Relaxed structures: TaTe2Br2

Films of TaTe2Br2 were cut with (010) or (110) faces. Each has the bulk's composition, and bare surfaces. Indices refer to the conventional cell of the ordered crystal (C2/m). The in-plane lattice was held at the bulk's, and all atoms relaxed.

The (010) surface of TaTe2Br2 (C2/m), 12.5 Å film, relaxed in PBEsol:
20
Lattice="7.4175 0.0611 0 -2.905 5.9653 0 0 0 24.7209" pbc="T T F"
Br 0.086 2.02 6.167
Br 4.427 4.006 6.167
Ta -1.453 2.983 7.817
Te 6.031 0.674 9.251
Te 3.711 2.261 9.317
Te 0.802 3.765 9.317
Te -1.518 5.353 9.251
Ta -1.453 2.983 10.896
Br 0.793 1.756 11.967
Br 3.719 4.271 11.967
Br 5.172 1.288 12.754
Br -0.659 4.738 12.754
Ta 0 0 13.825
Te 2.254 0.783 15.404
Te 2.258 5.244 15.404
Te -0.066 2.37 15.47
Te 4.578 3.656 15.47
Ta 0 0 16.904
Br 5.879 1.024 18.554
Br -1.367 5.003 18.554

The (110) surface of TaTe2Br2 (C2/m), 11.1 Å film, relaxed in PBEsol:
20
Lattice="7.4175 0.027 0 -1.4525 6.8422 0 0 0 23.2827" pbc="T T F"
Br 4.718 5.228 6.147
Te 4.786 1.774 6.942
Te 2.323 2.235 8.039
Ta 4.326 4.161 8.376
Br 2.18 5.663 8.837
Br 5.271 6.593 9.192
Te 6.684 3.141 9.491
Ta 4.499 1.296 9.681
Te 4.381 3.712 11.149
Br 2.228 0.911 11.174
Br 5.223 0.291 12.109
Te 1.617 4.332 12.133
Ta 1.5 6.748 13.601
Te -0.686 4.903 13.792
Br 0.728 1.45 14.091
Br 3.818 2.381 14.446
Ta 1.672 3.882 14.907
Te 3.676 5.809 15.243
Te 1.212 6.269 16.341
Br 1.28 2.815 17.136
